Relaxed crystal structures

VBO4 (P3121), relaxed in r2SCAN+U:
{"group": "P3_121", "cell": {"a": 4.819, "c": 10.597}, "sites": [["V", "3a", 0.4643, 0, "1/3"], ["B", "3b", 0.4666, 0, "5/6"], ["O", "6c", 0.4129, 0.2937, 0.3987], ["O", "6c", 0.4145, 0.2518, 0.884]]}

GaVO4 (I-4), relaxed in r2SCAN+U:
{"group": "I-4", "cell": {"a": 5.385, "c": 8.033}, "sites": [["V", "2a", 0, 0, 0], ["Ga", "2c", 0, 0.5, 0.25], ["O", "8g", 0.0992, 0.2403, 0.1209]]}

VBO4 (P-43n), relaxed in r2SCAN+U:
{"group": "P-43n", "cell": {"a": 8.57}, "sites": [["V", "6d", 0.25, 0, 0.5], ["B", "6c", 0.25, 0.5, 0], ["O", "24i", 0.1333, 0.1541, 0.4541]]}

Cu3VO4 (R3c), relaxed in r2SCAN+U:
{"group": "R3c", "cell": {"a": 9.037, "c": 8.48}, "sites": [["V", "6a", 0, 0, 0], ["O", "6a", 0, 0, 0.1937], ["O", "18b", 0.2091, 0.0421, 0.9497], ["Cu", "18b", 0.3636, 0.0897, 0.1105]]}
